Relaxed crystal structures

Be4B6O12S (I-43m), relaxed in r2SCAN:
{"group": "I-43m", "cell": {"a": 7.159}, "sites": [["Be", "8c", 0.1755, 0.1755, 0.1755], ["B", "12d", 0.25, 0.5, 0], ["O", "24g", 0.1367, 0.1367, 0.3973], ["S", "2a", 0, 0, 0]]}

Be4B6O13 (I-43m), relaxed in r2SCAN:
{"group": "I-43m", "cell": {"a": 6.973}, "sites": [["Be", "8c", 0.1528, 0.1528, 0.1528], ["B", "12d", 0.25, 0.5, 0], ["O", "24g", 0.1314, 0.1314, 0.3871], ["O", "2a", 0, 0, 0]]}

Be4B6O12Se (I-43m), relaxed in r2SCAN:
{"group": "I-43m", "cell": {"a": 7.209}, "sites": [["Be", "8c", 0.1812, 0.1812, 0.1812], ["B", "12d", 0.25, 0.5, 0], ["O", "24g", 0.1381, 0.1381, 0.4001], ["Se", "2a", 0, 0, 0]]}

Be4B6O12S (P63mc), relaxed in r2SCAN:
{"group": "P6_3mc", "cell": {"a": 10.472, "c": 4.361}, "sites": [["Be", "6c", 0.2145, 0.7855, 0.235], ["Be", "2b", "1/3", "2/3", 0.6838], ["B", "12d", 0.0776, 0.41, 0.7289], ["O", "6c", 0.1902, 0.8098, 0.594], ["O", "6c", 0.4318, 0.5682, 0.6762], ["O", "12d", 0.0603, 0.3762, 0.0617], ["S", "2b", "1/3", "2/3", 0.1821]]}

Be4B6O12S (R3c), relaxed in r2SCAN:
{"group": "R3c", "cell": {"a": 10.091, "c": 12.325}, "sites": [["Be", "6a", 0, 0, 0.16], ["Be", "18b", 0.7525, 0.7518, 0.2377], ["B", "18b", 0.2422, 0.1194, 0.9272], ["B", "18b", -0.004, 0.7473, 0.2376], ["O", "18b", 0.9225, 0.8269, 0.2008], ["O", "18b", 0.2609, 0.2517, 0.8683], ["O", "18b", 0.9883, 0.247, 0.8589], ["O", "18b", 0.8225, 0.6618, 0.0236], ["S", "6a", 0, 0, 0.9784]]}
